Relaxed structures from a DFT study of the intrinsic stacking fault on (111) in a random diamond-cubic Si0.833Sn0.167 alloy

They can include metastable forms and reference structures, such as a clean host or a free molecule. Learned potentials proposed many of the starting structures, and made any amorphous part.

The alloy (Si120Sn24), relaxed in r2SCAN:
144
Lattice="11.9291 -6.8873 0 0 13.7746 0 0 -2.2958 19.5168" pbc="T T T"
Si 7.883 4.621 0.2
Si 6.209 8.14 0.248
Si 9.95 -5.704 0.378
Si 4.051 -2.236 0.365
Si 2.026 1.146 0.382
Si 5.954 1.126 0.401
Si 9.707 1.234 0.412
Si 0.025 4.401 0.439
Si 7.923 -2.258 0.484
Sn 11.885 4.617 0.46
Sn 1.955 8.205 0.459
Si 4.051 4.349 0.556
Si 10.008 -5.545 2.767
Si 3.927 -2.267 2.771
Si 2.012 1.124 2.793
Si 5.925 1.072 2.823
Si 9.898 1.304 2.781
Si 0.163 4.505 2.768
Sn 7.831 4.528 2.761
Sn 5.994 8.055 2.793
Si 7.814 -2.301 2.851
Si 3.972 4.472 2.912
Si 1.904 8.062 2.988
Si 0.164 11.402 3.01
Si 2.039 5.731 3.464
Si 3.858 9.268 3.526
Si 5.863 -1.193 3.614
Si 2.038 -1.104 3.637
Sn 10.001 -1.133 3.577
Si 0.091 2.288 3.601
Si 8.068 -4.499 3.705
Si 3.98 2.204 3.681
Si 7.88 2.151 3.68
Si 11.86 2.274 3.74
Sn 10.04 5.847 3.729
Si 5.796 5.68 3.772
Si 5.818 -1.204 5.992
Si 1.945 -0.979 6.023
Si 0.009 2.222 5.998
Si 7.894 2.42 6.045
Sn 2.004 5.704 6.023
Si 8.062 -4.564 6.088
Si 10.054 -1.228 6.136
Si 4.019 2.215 6.079
Si 11.681 2.231 6.102
Si 6.02 5.711 6.134
Sn 4.147 9.114 6.056
Si 9.951 5.783 6.266
Si 1.995 3.25 6.742
Si 10.044 -3.481 6.777
Si 11.911 -6.847 6.926
Si 6.16 -3.353 6.911
Si 3.937 -0.04 6.891
Sn 7.92 -0.018 6.861
Si 5.942 3.466 6.878
Si 9.827 3.495 6.881
Si 7.978 6.915 6.905
Sn 1.862 10.374 6.892
Si 11.851 0.024 6.976
Si 4.118 6.755 7.024
Si 9.881 3.556 9.244
Si 11.908 -6.93 9.327
Si 5.933 -3.414 9.283
Sn 9.931 -3.439 9.349
Si 3.844 -0.154 9.283
Sn 2.06 3.42 9.3
Si 6.025 3.597 9.267
Si 0.134 6.894 9.337
Si 7.941 6.908 9.285
Si 7.907 -0.14 9.399
Si 4.032 6.926 9.38
Si 1.955 10.296 9.437
Si 11.894 4.557 9.967
Si 6.006 8.096 9.958
Si 3.94 -2.381 10.135
Si 1.958 0.984 10.108
Si 7.971 4.666 10.121
Si 9.912 -5.879 10.167
Si 7.781 -2.299 10.246
Sn 5.882 1.18 10.168
Sn 9.948 1.168 10.233
Si 0.046 4.729 10.248
Si 4.143 4.687 10.193
Si 2.032 8.038 10.157
Si 2.038 1.31 12.425
Si 9.76 -5.635 12.542
Sn 11.913 4.424 12.531
Sn 5.972 8.06 12.53
Si 4.009 -2.419 12.556
Si 7.894 -2.209 12.628
Si 11.897 -2.234 12.629
Si 4.007 4.548 12.595
Si 7.975 4.572 12.569
Si 1.949 7.967 12.565
Si 6.114 1.235 12.727
Si 9.923 1.105 12.813
Si 3.862 6.803 13.244
Sn 11.914 -6.723 13.326
Si 9.85 -3.361 13.328
Si 1.967 3.482 13.303
Si 6.027 3.482 13.419
Si 8.02 6.797 13.432
Si 2.13 10.185 13.449
Si 5.99 -3.316 13.494
Sn 3.981 0.009 13.47
Si 7.97 -0.002 13.508
Si 11.926 0.021 13.466
Si 9.807 3.34 13.519
Si 9.852 -3.25 15.722
Si 1.844 3.317 15.702
Si 6.156 3.31 15.798
Si 7.855 6.819 15.813
Sn 3.966 7.033 15.785
Si 5.996 -3.348 15.898
Si 7.942 -0.016 15.908
Si 11.907 0.039 15.863
Si 9.933 3.401 15.907
Si 2.016 10.332 15.87
Sn 0.127 -0.069 16.034
Si 4.028 -0.015 16.045
Si 11.881 -2.285 16.457
Sn 3.985 4.416 16.548
Si 9.896 1.115 16.645
Si 3.983 -2.306 16.744
Si 7.939 -2.229 16.711
Si 6.014 1.095 16.689
Si 7.994 4.576 16.657
Si 1.869 8.135 16.672
Si 6.077 8.169 16.669
Si 0.012 11.287 16.741
Sn 9.813 -5.601 16.763
Si 2.162 1.209 16.804
Sn 11.736 -2.382 19.025
Si 9.789 1.114 19.011
Si 8.051 4.609 19.023
Si 2.108 8.236 18.991
Si 6.038 -5.664 19.059
Si 3.995 -2.28 19.126
Si 7.877 -2.316 19.134
Si 0.011 -2.158 19.107
Si 5.974 1.077 19.076
Si 2.056 1.121 19.168
Si 9.873 -5.722 19.312
Sn 4.143 4.455 19.257

The alloy (Si120Sn24), relaxed in r2SCAN:
144
Lattice="11.9291 -6.8873 0 0 13.7746 0 1.9882 1.1479 19.5228" pbc="T T T"
Si 7.889 4.624 0.181
Si 6.209 8.126 0.249
Si 11.948 -2.489 0.434
Si 4.047 -2.233 0.352
Si 2.027 1.14 0.391
Si 5.947 1.121 0.409
Si 9.698 1.242 0.405
Si 9.939 8.072 0.389
Si 7.931 -2.258 0.483
Si 4.042 4.357 0.549
Sn 11.876 4.613 0.453
Sn 1.973 8.196 0.467
Sn 7.84 4.532 2.744
Si 12.09 -2.384 2.764
Si 2.014 1.122 2.796
Si 5.923 1.071 2.831
Si 9.898 1.307 2.775
Sn 5.993 8.047 2.794
Si 10 8.232 2.774
Si 3.928 11.515 2.755
Si 7.821 -2.299 2.852
Si 3.971 4.478 2.909
Si 12.089 4.515 3.002
Si 1.915 8.056 2.996
Si 2.036 5.723 3.479
Si 3.863 9.281 3.516
Si 12.022 -4.598 3.594
Si 5.865 -1.196 3.615
Sn 10.006 -1.128 3.583
Si 2.038 12.666 3.627
Si 3.978 2.213 3.68
Si 7.883 2.158 3.673
Si 11.866 2.275 3.729
Sn 10.041 5.851 3.728
Si 8.061 9.28 3.708
Si 5.806 5.675 3.775
Si 11.944 -4.665 5.987
Si 5.82 -1.208 5.996
Si 7.905 2.431 6.036
Sn 2.003 5.687 6.042
Sn 4.146 9.149 6.043
Si 1.946 12.79 6.009
Si 10.058 -1.224 6.146
Si 4.019 2.223 6.078
Si 11.691 2.235 6.089
Si 6.032 5.715 6.143
Si 8.056 9.217 6.09
Si 9.956 5.792 6.263
Si 10.047 -3.489 6.761
Sn 7.917 -0.007 6.849
Si 1.991 3.23 6.783
Si 3.932 -0.034 6.867
Si 5.952 3.46 6.88
Si 9.846 3.503 6.871
Si 7.991 6.928 6.921
Si 11.921 6.929 6.907
Sn 1.856 10.38 6.915
Si 6.16 10.423 6.942
Si 11.857 0.034 6.977
Si 4.122 6.787 6.978
Si 3.829 -0.152 9.246
Si 9.906 3.572 9.231
Sn 9.942 -3.466 9.325
Si 12.067 0.024 9.336
Si 6.042 3.583 9.269
Si 11.931 6.839 9.301
Si 7.971 6.921 9.31
Si 4.037 6.966 9.319
Si 5.938 10.358 9.327
Si 7.897 -0.126 9.385
Sn 2.048 3.384 9.357
Si 1.948 10.307 9.468
Si 11.896 4.585 10.017
Si 6.011 8.075 9.994
Si 4.15 4.734 10.07
Si 7.996 4.669 10.09
Si 3.929 11.43 10.135
Si 7.821 -2.292 10.219
Si 11.945 -2.144 10.23
Si 1.955 0.922 10.179
Sn 5.85 1.154 10.184
Sn 9.936 1.186 10.201
Si 9.98 7.881 10.197
Si 2.047 8.042 10.171
Si 3.986 4.715 12.415
Si 8.099 4.617 12.508
Si 7.946 -2.242 12.591
Si 11.725 -2.161 12.595
Si 2.013 0.964 12.553
Sn 11.911 4.565 12.61
Si 1.936 8.014 12.591
Sn 6.004 8.023 12.586
Si 10.021 8.058 12.602
Si 3.982 11.493 12.554
Si 5.922 0.999 12.76
Si 9.843 1.157 12.771
Sn 1.937 3.442 13.214
Si 5.977 10.502 13.268
Si 9.85 -3.43 13.367
Si 11.839 0.076 13.418
Si 3.827 6.823 13.387
Si 8.176 6.799 13.412
Si 2.132 10.259 13.426
Si 3.938 -0.072 13.488
Si 7.932 -0.039 13.503
Si 9.828 3.371 13.522
Sn 5.977 3.484 13.46
Si 11.962 6.99 13.491
Si 9.814 -3.499 15.778
Si 11.85 0.197 15.787
Si 3.805 6.749 15.765
Si 8.162 6.714 15.796
Si 1.973 10.352 15.831
Sn 5.958 10.507 15.814
Si 3.954 0.006 15.906
Si 7.977 0.057 15.911
Si 9.903 3.439 15.913
Si 11.953 6.868 15.888
Sn 2.124 3.355 15.953
Si 6.027 3.454 16.04
Sn 5.985 7.86 16.493
Si 1.939 8.056 16.506
Si 11.887 4.563 16.597
Si 9.988 8.023 16.623
Si 8.069 -2.171 16.724
Sn 11.81 -2.186 16.738
Si 5.961 1.142 16.721
Si 9.912 1.217 16.716
Si 7.998 4.536 16.735
Si 3.839 11.574 16.684
Si 1.987 0.979 16.792
Si 4.136 4.631 16.814
Si 11.779 4.558 18.978
Si 10.043 8.057 19.002
Si 4.089 11.672 19.002
Si 8.031 -2.227 19.095
Si 9.856 1.13 19.139
Sn 13.724 1.072 19.063
Si 5.98 1.168 19.113
Si 1.991 1.295 19.144
Si 7.959 4.519 19.107
Si 4.034 4.552 19.177
Sn 6.137 7.896 19.213
Si 11.862 -2.288 19.297

The alloy (Si120Sn24), relaxed in r2SCAN:
144
Lattice="11.9291 -6.8873 0 0 13.7746 0 -1.9882 1.1479 19.5209" pbc="T T T"
Si 7.874 4.629 0.19
Si 6.223 8.133 0.247
Si 9.938 -5.707 0.387
Si 4.041 -2.231 0.355
Si 2.026 1.144 0.387
Si 5.949 1.127 0.408
Si 9.697 1.235 0.418
Si 0.028 4.397 0.44
Sn -0.039 11.5 0.44
Si 7.928 -2.251 0.485
Si 4.044 4.349 0.541
Sn 1.959 8.212 0.465
Si 10.002 -5.547 2.773
Si 3.926 -2.264 2.759
Si 2.014 1.123 2.795
Si 5.926 1.072 2.825
Si 9.897 1.301 2.787
Si 0.166 4.504 2.77
Sn 7.831 4.532 2.751
Sn 6.002 8.05 2.793
Si 7.818 -2.297 2.855
Si 3.971 4.471 2.9
Si 1.908 8.062 2.995
Si 0.167 11.403 2.991
Si 2.041 5.726 3.476
Si 3.861 9.272 3.517
Si 5.861 -1.192 3.615
Si 2.04 -1.11 3.627
Sn 10.003 -1.135 3.594
Si 0.091 2.291 3.599
Si 8.067 -4.496 3.71
Si 3.981 2.209 3.671
Si 7.88 2.156 3.675
Sn 10.041 5.844 3.724
Si -0.067 9.171 3.733
Si 5.796 5.677 3.767
Si 5.816 -1.203 5.997
Si 1.951 -0.99 6.007
Si 0.014 2.227 5.997
Si 7.9 2.426 6.038
Sn 2.009 5.687 6.042
Sn 4.138 9.127 6.048
Si 8.059 -4.564 6.09
Si 4.024 2.218 6.063
Si 6.026 5.71 6.128
Si -0.245 9.137 6.092
Si 10.052 -1.229 6.159
Si 9.955 5.788 6.262
Si 10.04 -3.493 6.792
Si 2.008 3.224 6.772
Si 6.157 -3.358 6.911
Si 0 0.04 6.893
Si 3.929 -0.03 6.873
Sn 7.914 -0.008 6.867
Si 5.948 3.463 6.866
Si 9.83 3.503 6.884
Si 7.981 6.913 6.911
Sn 1.861 10.376 6.93
Si 4.128 6.766 7.006
Si -0.071 6.932 6.952
Si 9.883 3.567 9.249
Si 5.93 -3.419 9.282
Si 3.824 -0.138 9.258
Sn 2.093 3.369 9.341
Si 6.035 3.588 9.251
Si 0.157 6.92 9.298
Si 7.952 6.892 9.298
Si 0.013 13.719 9.275
Sn 9.926 -3.473 9.369
Si 7.89 -0.119 9.41
Si 4.056 6.933 9.356
Si 1.961 10.298 9.491
Si 6.02 8.09 9.988
Si -0.042 11.471 9.982
Si 0.07 4.74 10.133
Si 7.961 4.651 10.139
Si 9.969 7.827 10.147
Si 3.957 11.437 10.12
Si 7.765 -2.29 10.229
Si 1.944 0.93 10.208
Sn 5.84 1.188 10.18
Sn 9.958 1.174 10.207
Si 4.173 4.703 10.156
Si 2.069 8.014 10.174
Si 4.006 -2.251 12.534
Si 4.15 4.628 12.54
Si 0.013 4.784 12.47
Si 9.985 7.853 12.535
Si 7.749 -2.146 12.601
Si 1.991 0.993 12.599
Si 7.94 4.529 12.597
Si 2.008 7.964 12.596
Sn 6.034 8.07 12.575
Sn -0.048 11.446 12.561
Si 9.87 1.149 12.782
Si 5.877 1.204 12.758
Sn 9.883 -3.429 13.226
Si 2.138 10.259 13.216
Si 7.85 0.07 13.431
Sn 2.024 3.454 13.388
Si 3.947 6.795 13.413
Si -0.041 6.934 13.41
Si 5.9 -3.286 13.462
Si 3.951 -0.027 13.476
Si 0.018 0.071 13.504
Si 9.8 3.38 13.503
Si 5.98 3.469 13.47
Si 8.099 6.749 13.465
Si 7.854 0.19 15.797
Si 4.139 6.723 15.787
Si -0.146 6.773 15.78
Si 5.83 10.302 15.832
Sn 2.002 10.488 15.765
Si -0.005 0.051 15.909
Si 3.99 0.062 15.894
Si 5.953 3.457 15.884
Si 9.872 3.487 15.884
Si 7.994 6.831 15.875
Sn 10.063 -3.523 15.96
Si 2.055 3.438 15.99
Si 9.882 1.17 16.504
Sn 2.004 7.881 16.566
Si 6.01 8.01 16.582
Si -0.125 11.589 16.622
Si 4.073 -2.157 16.734
Si 1.995 1.153 16.73
Si 5.924 1.231 16.699
Si 4.02 4.533 16.696
Si 7.893 4.57 16.667
Sn 7.833 -2.176 16.773
Si 0.17 4.63 16.786
Si 9.937 7.871 16.786
Si 7.789 4.563 19.026
Si 6.068 8.05 18.976
Si 0.123 11.673 18.956
Si 9.942 -5.59 19.138
Si 4.045 -2.218 19.101
Si 5.875 1.138 19.13
Sn 9.744 1.067 19.061
Si 2.007 1.172 19.119
Si 3.981 4.516 19.079
Si 0.063 4.551 19.157
Si 7.888 -2.285 19.321
Sn 2.16 7.908 19.27

The alloy (Si120Sn24), relaxed in r2SCAN:
144
Lattice="11.9291 -6.8873 0 0 13.7746 0 1.9882 1.1479 19.5184" pbc="T T T"
Si 7.857 4.6 0.203
Si 6.206 8.14 0.298
Si 7.932 -2.27 0.442
Si 4.063 -2.224 0.387
Si 2.04 1.147 0.413
Si 5.946 1.121 0.434
Si 9.682 1.242 0.423
Sn 11.882 4.615 0.429
Si 9.937 8.074 0.401
Si 11.964 -2.501 0.464
Si 4.015 4.356 0.499
Sn 1.978 8.209 0.461
Si 12.099 -2.392 2.787
Si 7.818 -2.313 2.821
Si 2.02 1.13 2.814
Si 9.885 1.305 2.793
Sn 7.824 4.51 2.763
Sn 5.985 8.057 2.833
Si 9.999 8.235 2.785
Si 3.933 11.516 2.783
Si 5.923 1.071 2.85
Si 3.954 4.474 2.87
Si 12.092 4.519 2.982
Si 1.912 8.062 2.996
Si 2.039 5.727 3.479
Si 12.02 -4.601 3.62
Si 5.876 -1.201 3.615
Sn 9.997 -1.142 3.569
Si 3.852 9.283 3.551
Si 2.035 12.669 3.632
Si 7.876 2.148 3.711
Si 3.977 2.222 3.683
Si 11.86 2.284 3.726
Sn 10.035 5.842 3.716
Si 8.064 9.283 3.724
Si 5.781 5.665 3.757
Si 11.94 -4.663 6.015
Si 5.834 -1.213 5.991
Sn 2.008 5.687 6.041
Si 1.944 12.793 6.013
Si 10.052 -1.238 6.132
Si 4.015 2.232 6.076
Si 11.685 2.25 6.089
Si 7.895 2.422 6.073
Si 6.008 5.703 6.121
Sn 4.134 9.143 6.082
Si 8.058 9.217 6.11
Si 9.948 5.785 6.254
Si 10.048 -3.487 6.807
Si 3.948 -0.031 6.842
Si 1.992 3.235 6.799
Sn 7.926 -0.023 6.867
Si 11.851 0.037 6.935
Si 5.936 3.465 6.892
Si 9.836 3.506 6.893
Si 7.965 6.907 6.885
Si 11.913 6.925 6.913
Sn 1.85 10.392 6.94
Si 4.119 6.773 7.008
Si 6.16 10.424 6.952
Si 3.861 -0.137 9.212
Si 12.066 0.033 9.28
Si 6.013 3.591 9.283
Si 9.891 3.574 9.261
Si 11.917 6.837 9.304
Si 7.924 6.887 9.262
Si 5.94 10.36 9.337
Sn 9.948 -3.462 9.387
Si 7.915 -0.147 9.402
Sn 2.051 3.393 9.376
Si 4.029 6.952 9.357
Si 1.955 10.329 9.497
Si 11.89 4.592 10.036
Si 6.008 8.077 9.994
Si 1.978 0.918 10.125
Si 7.957 4.654 10.121
Si 9.905 7.841 10.138
Si 2.023 8.045 10.143
Si 3.949 11.465 10.135
Si 11.975 -2.108 10.226
Sn 5.883 1.166 10.168
Sn 9.955 1.176 10.191
Si 4.129 4.726 10.153
Si 7.813 -2.307 10.262
Si 2.065 0.949 12.455
Si 7.907 4.525 12.549
Si 3.985 4.694 12.51
Si 9.778 7.932 12.497
Si 1.936 8.046 12.532
Si 4.017 11.561 12.537
Si 7.989 -2.259 12.624
Si 11.954 -2.064 12.576
Sn 11.857 4.601 12.614
Sn 5.979 8.053 12.571
Si 6.126 1.064 12.721
Si 9.928 1.15 12.749
Sn 11.932 -4.601 13.121
Si 3.82 9.307 13.188
Si 6.02 -1.186 13.447
Si 9.919 -1.094 13.427
Sn 4.003 2.291 13.448
Si 5.964 5.582 13.391
Si 2.059 5.814 13.361
Si 8.083 9.294 13.403
Si 11.902 2.164 13.458
Si 7.998 2.294 13.468
Si 9.718 5.771 13.479
Si 2.098 12.633 13.479
Sn 3.836 9.312 15.744
Si 5.987 -1.091 15.847
Si 9.793 -1.011 15.819
Si 11.837 2.269 15.836
Si 6.003 5.473 15.764
Si 2.139 5.79 15.76
Si 8.144 9.28 15.784
Sn 11.987 -4.735 15.862
Si 7.945 2.291 15.876
Si 9.856 5.681 15.874
Si 2.014 12.659 15.899
Si 4.008 2.278 16.036
Sn 6.081 7.923 16.472
Si 1.823 7.986 16.548
Si 11.911 4.577 16.588
Si 7.943 -2.245 16.654
Sn 11.915 -2.139 16.723
Si 6.014 1.167 16.702
Si 9.868 1.193 16.694
Si 7.941 4.49 16.676
Si 4.011 4.569 16.701
Si 9.871 7.925 16.693
Si 4.015 11.677 16.658
Si 2.142 1.076 16.81
Si 11.759 4.559 18.984
Si 4.128 11.694 18.999
Si 8.01 -2.236 19.066
Si 9.841 1.129 19.134
Sn 13.713 1.062 19.107
Si 5.997 1.17 19.122
Si 4.013 4.537 19.117
Si 7.926 4.495 19.076
Si 10.017 8.037 19.06
Si 2.004 1.317 19.168
Sn 6.15 7.913 19.207
Si 11.895 -2.285 19.294

The alloy (Si120Sn24), relaxed in r2SCAN:
144
Lattice="11.9291 -6.8873 0 0 13.7746 0 -1.9882 1.1479 19.5149" pbc="T T T"
Si 7.864 4.612 0.211
Si 6.23 8.137 0.245
Si 9.938 -5.705 0.435
Si 4.039 -2.245 0.4
Si 5.959 1.127 0.435
Si 2.022 1.152 0.382
Si 9.705 1.232 0.447
Si 0.03 4.399 0.431
Sn -0.032 11.502 0.404
Si 7.951 -2.272 0.456
Si 4.018 4.359 0.524
Sn 1.962 8.227 0.489
Si 10 -5.541 2.808
Si 7.832 -2.312 2.832
Si 2.01 1.13 2.794
Si 5.933 1.075 2.847
Si 9.899 1.302 2.812
Si 0.163 4.503 2.763
Sn 7.825 4.515 2.77
Sn 5.999 8.052 2.797
Si 3.922 11.504 2.79
Si 3.954 4.474 2.886
Si 1.907 8.07 3.019
Si 0.173 11.406 2.965
Si 2.032 5.728 3.473
Si 5.877 -1.203 3.604
Si 2.034 -1.103 3.631
Sn 10.006 -1.141 3.588
Si 0.095 2.295 3.614
Si 3.866 9.271 3.55
Si 8.062 -4.494 3.726
Si 7.884 2.149 3.715
Si 3.977 2.216 3.674
Sn 10.046 5.834 3.715
Si -0.067 9.182 3.744
Si 5.783 5.671 3.758
Si 5.832 -1.214 5.984
Si 1.941 -0.982 6.012
Si 0.015 2.231 6.01
Sn 2.003 5.688 6.034
Si 8.055 -4.56 6.106
Si 10.06 -1.237 6.148
Si 4.018 2.227 6.067
Si 7.898 2.419 6.081
Si 6.01 5.706 6.121
Si -0.246 9.146 6.105
Sn 4.144 9.135 6.082
Si 9.954 5.781 6.253
Si 10.043 -3.491 6.805
Si 3.943 -0.033 6.839
Si 2 3.236 6.79
Si -0.018 0.043 6.906
Sn 7.925 -0.031 6.874
Si 5.936 3.466 6.888
Si 9.83 3.508 6.91
Si -0.073 6.932 6.947
Si 7.971 6.906 6.881
Sn 1.856 10.389 6.94
Si 6.163 -3.348 6.952
Si 4.113 6.766 7.006
Si 3.848 -0.141 9.211
Si 5.943 -3.414 9.336
Si 6.013 3.594 9.281
Si 9.879 3.577 9.279
Si 0.142 6.926 9.293
Si 7.929 6.885 9.255
Si -0.015 13.733 9.296
Sn 9.934 -3.469 9.385
Si 7.912 -0.163 9.414
Sn 2.068 3.393 9.363
Si 4.023 6.945 9.354
Si 1.952 10.322 9.501
Si 6.007 8.07 9.962
Si -0.041 11.488 10.02
Si 1.97 0.927 10.127
Sn 5.876 1.162 10.146
Si 7.946 4.665 10.14
Si 9.906 7.84 10.145
Si 3.948 11.458 10.126
Sn 9.95 1.171 10.199
Si 4.14 4.727 10.171
Si 0.05 4.763 10.178
Si 2.034 8.042 10.173
Si 7.809 -2.318 10.301
Si 4.024 -2.225 12.521
Si 2.052 0.96 12.46
Si 3.995 4.699 12.535
Si 0.029 4.79 12.51
Si 9.775 7.926 12.507
Sn 5.974 8.043 12.523
Si 7.886 4.551 12.58
Si 1.954 8.036 12.576
Sn -0.073 11.507 12.59
Si 7.986 -2.281 12.682
Si 6.11 1.06 12.69
Si 9.924 1.142 12.757
Sn -0.011 2.283 13.173
Si 3.861 9.304 13.211
Si 2.029 5.767 13.349
Si 8.052 -4.532 13.421
Si 5.997 -1.177 13.447
Si 2.112 -1.144 13.442
Si 9.969 -1.126 13.403
Sn 4.002 2.288 13.446
Si 7.969 2.3 13.43
Si -0.026 9.076 13.423
Si 5.948 5.628 13.455
Si 9.725 5.778 13.5
Si 2.023 5.554 15.735
Si 2.009 -1.102 15.844
Si 10.069 -1.053 15.787
Si 5.859 -1.003 15.836
Si 7.885 2.304 15.82
Si 8.016 9.037 15.796
Si -0.154 9.297 15.774
Sn 4.121 9.297 15.763
Sn -0.006 2.269 15.938
Si 5.963 5.643 15.86
Si 9.865 5.722 15.903
Si 3.996 2.285 16.032
Si 9.866 1.208 16.474
Si 7.926 4.526 16.644
Si 6.125 7.911 16.616
Sn 1.869 7.957 16.556
Si 0 11.553 16.554
Sn 7.952 -2.286 16.686
Si 3.972 -2.099 16.715
Si 5.973 1.197 16.723
Si 3.965 4.552 16.685
Si 0.036 4.715 16.704
Si 2.109 1.089 16.791
Si 9.837 7.935 16.763
Si 0.146 11.671 18.925
Sn 9.754 1.08 19.05
Si 7.781 4.547 19.02
Si 6.092 8.037 19.011
Si 9.92 -5.567 19.134
Si 4.035 -2.208 19.099
Si 3.953 4.52 19.083
Si 0.047 4.56 19.11
Si 5.894 1.127 19.154
Si 2.02 1.153 19.172
Si 7.92 -2.312 19.271
Sn 2.157 7.922 19.265

The alloy (Si120Sn24), relaxed in r2SCAN:
144
Lattice="11.9291 -6.8873 0 0 13.7746 0 0 -2.2958 19.5176" pbc="T T T"
Si 7.869 4.61 0.211
Si 4.059 -2.236 0.337
Si 6.226 8.129 0.288
Si 9.951 -5.723 0.423
Si 7.935 -2.279 0.449
Si 2.016 1.12 0.43
Si 5.955 1.123 0.44
Si 9.687 1.241 0.437
Si 0.031 4.394 0.411
Sn 11.886 4.637 0.386
Si 4.036 4.352 0.5
Sn 1.969 8.216 0.54
Si 0.166 4.501 2.748
Si 10.011 -5.557 2.803
Si 3.932 -2.264 2.752
Si 7.821 -2.315 2.823
Si 2.005 1.114 2.823
Si 9.886 1.306 2.803
Sn 7.825 4.517 2.769
Sn 5.998 8.049 2.827
Si 5.928 1.072 2.852
Si 3.962 4.474 2.871
Si 0.163 11.416 2.953
Si 1.912 8.062 3.053
Si 2.035 5.717 3.477
Si 3.866 9.283 3.548
Si 5.874 -1.203 3.601
Si 2.036 -1.116 3.631
Sn 10.002 -1.143 3.567
Si 0.093 2.296 3.618
Si 8.071 -4.497 3.722
Si 3.973 2.217 3.676
Si 7.876 2.154 3.718
Si 11.856 2.3 3.729
Sn 10.041 5.831 3.729
Si 5.784 5.666 3.77
Si 5.833 -1.212 5.977
Si 1.941 -0.987 6.013
Si 0.014 2.23 6.018
Sn 2.002 5.677 6.04
Si 8.06 -4.559 6.104
Si 10.058 -1.239 6.129
Si 4.013 2.228 6.075
Si 11.679 2.261 6.091
Si 7.891 2.424 6.084
Si 6.007 5.703 6.133
Sn 4.143 9.141 6.079
Si 9.947 5.779 6.262
Si 10.046 -3.49 6.805
Si 3.947 -0.038 6.838
Si 1.998 3.231 6.814
Si 11.907 -6.85 6.911
Si 6.165 -3.346 6.94
Sn 7.93 -0.029 6.86
Si 11.851 0.044 6.931
Si 5.927 3.463 6.904
Si 9.83 3.503 6.908
Si 7.969 6.907 6.889
Sn 1.854 10.387 6.93
Si 4.11 6.767 7.007
Si 3.86 -0.147 9.21
Si 11.902 -6.938 9.305
Si 5.939 -3.408 9.318
Si 5.999 3.591 9.301
Si 9.885 3.568 9.273
Si 0.138 6.929 9.279
Si 7.926 6.887 9.265
Sn 9.939 -3.468 9.383
Si 7.929 -0.155 9.398
Sn 2.061 3.394 9.395
Si 4.019 6.948 9.358
Si 1.957 10.329 9.482
Si 11.892 4.586 10.023
Si 6.001 8.084 9.952
Si 3.95 -2.32 10.136
Si 1.969 0.907 10.107
Si 7.949 4.654 10.123
Si 2.024 8.059 10.146
Si 9.895 -5.927 10.169
Sn 5.893 1.15 10.154
Sn 9.961 1.175 10.217
Si 4.13 4.738 10.21
Si 0.038 4.779 10.198
Si 7.806 -2.312 10.263
Si 2.049 0.928 12.428
Si 9.759 -5.831 12.542
Si 4.021 -2.233 12.544
Si 7.904 4.534 12.547
Si 0.002 4.819 12.536
Si 1.931 8.07 12.538
Sn 5.965 8.076 12.51
Si 7.966 -2.268 12.629
Sn 11.875 4.587 12.596
Si 3.991 4.728 12.59
Si 6.134 1.04 12.703
Si 9.934 1.151 12.784
Sn 0.008 2.287 13.117
Si 3.833 9.294 13.23
Si 8.021 -4.48 13.431
Si 9.901 -1.115 13.417
Sn 4 2.259 13.379
Si 6.005 5.662 13.412
Si 1.997 5.85 13.35
Si 9.743 5.753 13.447
Si 2.108 -1.158 13.468
Si 6.006 -1.204 13.47
Si 11.914 2.173 13.506
Si 7.982 2.299 13.459
Si 1.857 5.878 15.737
Si 7.872 -4.474 15.815
Si 9.842 -1.114 15.813
Si 9.936 5.578 15.809
Si 6.163 5.776 15.788
Sn 3.958 9.224 15.797
Si 2.024 -1.16 15.882
Si 5.976 -1.136 15.884
Si 4.035 2.108 15.938
Sn 0.179 2.35 15.859
Si 7.929 2.287 15.862
Si 11.881 2.295 15.903
Si 11.86 -2.096 16.526
Sn 3.97 4.606 16.536
Si 9.883 1.15 16.611
Si 8.008 4.528 16.646
Si 1.865 8.04 16.65
Si 6.077 8.01 16.637
Si 0.023 11.478 16.64
Sn 9.848 -5.805 16.748
Si 7.914 -2.264 16.708
Si 4.003 -2.154 16.749
Si 6.02 1.099 16.671
Si 2.155 1.025 16.789
Si 6.043 -5.694 19.048
Si 9.769 1.112 18.999
Si 8.059 4.596 19.035
Si 2.121 8.204 18.98
Si 3.998 -2.252 19.143
Si 7.864 -2.321 19.145
Sn 11.745 -2.336 19.084
Si 0.003 -2.107 19.062
Si 5.97 1.052 19.073
Si 2.046 1.052 19.166
Si 9.89 -5.767 19.311
Sn 4.144 4.492 19.259
